Relaxed crystal structures

LaBiMn2O6 (R32), relaxed in r2SCAN:
{"group": "R32", "cell": {"a": 5.559, "c": 13.317}, "sites": [["La", "3a", 0, 0, 0], ["Bi", "3b", 0, 0, 0.5], ["Mn", "6c", 0, 0, 0.2504], ["O", "9d", 0.4345, 0, 0], ["O", "9e", 0.5757, 0, 0.5]]}

Mn2ScNbO6 (R3), relaxed in r2SCAN:
{"group": "R3", "cell": {"a": 5.305, "c": 14.168}, "sites": [["Sc", "3a", 0, 0, 0], ["Nb", "3a", 0, 0, 0.4986], ["Mn", "3a", 0, 0, 0.286], ["Mn", "3a", 0, 0, 0.7789], ["O", "9b", 0.0509, 0.3629, 0.0671], ["O", "9b", 0.6625, 0.9607, 0.5639]]}

Mn2TiNbO6 (R3), relaxed in r2SCAN:
{"group": "R3", "cell": {"a": 5.244, "c": 13.958}, "sites": [["Ti", "3a", 0, 0, 0], ["Nb", "3a", 0, 0, 0.4997], ["Mn", "3a", 0, 0, 0.2866], ["Mn", "3a", 0, 0, 0.7823], ["O", "9b", 0.0496, 0.3426, 0.0722], ["O", "9b", 0.6538, 0.9469, 0.5726]]}

Mn2TiWO6 (R3), relaxed in r2SCAN:
{"group": "R3", "cell": {"a": 5.219, "c": 13.897}, "sites": [["Ti", "3a", 0, 0, 0], ["W", "3a", 0, 0, 0.4976], ["Mn", "3a", 0, 0, 0.2836], ["Mn", "3a", 0, 0, 0.7848], ["O", "9b", 0.0556, 0.3431, 0.073], ["O", "9b", 0.6583, 0.9469, 0.5731]]}

Mn2TiTaO6 (R3), relaxed in r2SCAN:
{"group": "R3", "cell": {"a": 5.218, "c": 14.414}, "sites": [["Ti", "3a", 0, 0, 0.152], ["Ta", "3a", 0, 0, 0.8493], ["Mn", "3a", 0, 0, 0.3601], ["Mn", "3a", 0, 0, 0.6418], ["O", "9b", 0.3208, 0.0241, 0.2469], ["O", "9b", 0.691, 0.9852, 0.7564]]}

Mn2TiTaO6 (R3), relaxed in r2SCAN:
{"group": "R3", "cell": {"a": 5.264, "c": 14.008}, "sites": [["Ti", "3a", 0, 0, 0], ["Ta", "3a", 0, 0, 0.5002], ["Mn", "3a", 0, 0, 0.2858], ["Mn", "3a", 0, 0, 0.78], ["O", "9b", 0.0536, 0.3515, 0.0724], ["O", "9b", 0.6597, 0.9512, 0.5706]]}

MgMn2SbO6 (P1), relaxed in r2SCAN:
{"group": "P1", "cell": {"a": 5.102, "b": 5.232, "c": 5.372, "alpha": 63.2, "beta": 89.64, "gamma": 62.04}, "sites": [["Mg", "1a", 0, 0, 0], ["Mn", "1a", 0.5343, 0.9521, 0.5446], ["Mn", "1a", 0.7918, 0.424, 0.378], ["Sb", "1a", 0.3007, 0.4064, 0.8982], ["O", "1a", 0.0507, 0.5391, 0.1594], ["O", "1a", 0.1985, 0.8689, 0.6994], ["O", "1a", 0.3916, 0.9449, 0.1607], ["O", "1a", 0.5833, 0.2536, 0.6701], ["O", "1a", 0.6867, 0.2495, 0.1736], ["O", "1a", 0.9325, 0.4905, 0.671]]}

LaMn2AcO6 (R32), relaxed in r2SCAN:
{"group": "R32", "cell": {"a": 5.598, "c": 13.54}, "sites": [["La", "3a", 0, 0, 0], ["Ac", "3b", 0, 0, 0.5], ["Mn", "6c", 0, 0, 0.2498], ["O", "9d", 0.4406, 0, 0], ["O", "9e", 0.543, 0, 0.5]]}

Mn2VSbO6 (R3), relaxed in r2SCAN:
{"group": "R3", "cell": {"a": 5.244, "c": 14.327}, "sites": [["V", "3a", 0, 0, 0.153], ["Sb", "3a", 0, 0, 0.8432], ["Mn", "3a", 0, 0, 0.3601], ["Mn", "3a", 0, 0, 0.6349], ["O", "9b", 0.3177, 0.0247, 0.2437], ["O", "9b", 0.6897, 0.9811, 0.7547]]}

LaMn2TeO6 (P1), relaxed in r2SCAN:
{"group": "P1", "cell": {"a": 5.58, "b": 5.67, "c": 5.721, "alpha": 60.79, "beta": 62.39, "gamma": 62.1}, "sites": [["La", "1a", 0, 0, 0], ["Mn", "1a", 0.2928, 0.2033, 0.2558], ["Mn", "1a", 0.7962, 0.7408, 0.6759], ["Te", "1a", 0.4411, 0.4409, 0.6263], ["O", "1a", 0.0086, 0.002, 0.4184], ["O", "1a", 0.0845, 0.5715, 0.904], ["O", "1a", 0.1571, 0.3959, 0.5309], ["O", "1a", 0.4795, 0.0539, 0.8943], ["O", "1a", 0.6018, 0.4447, 0.9043], ["O", "1a", 0.6123, 0.8854, 0.4066]]}
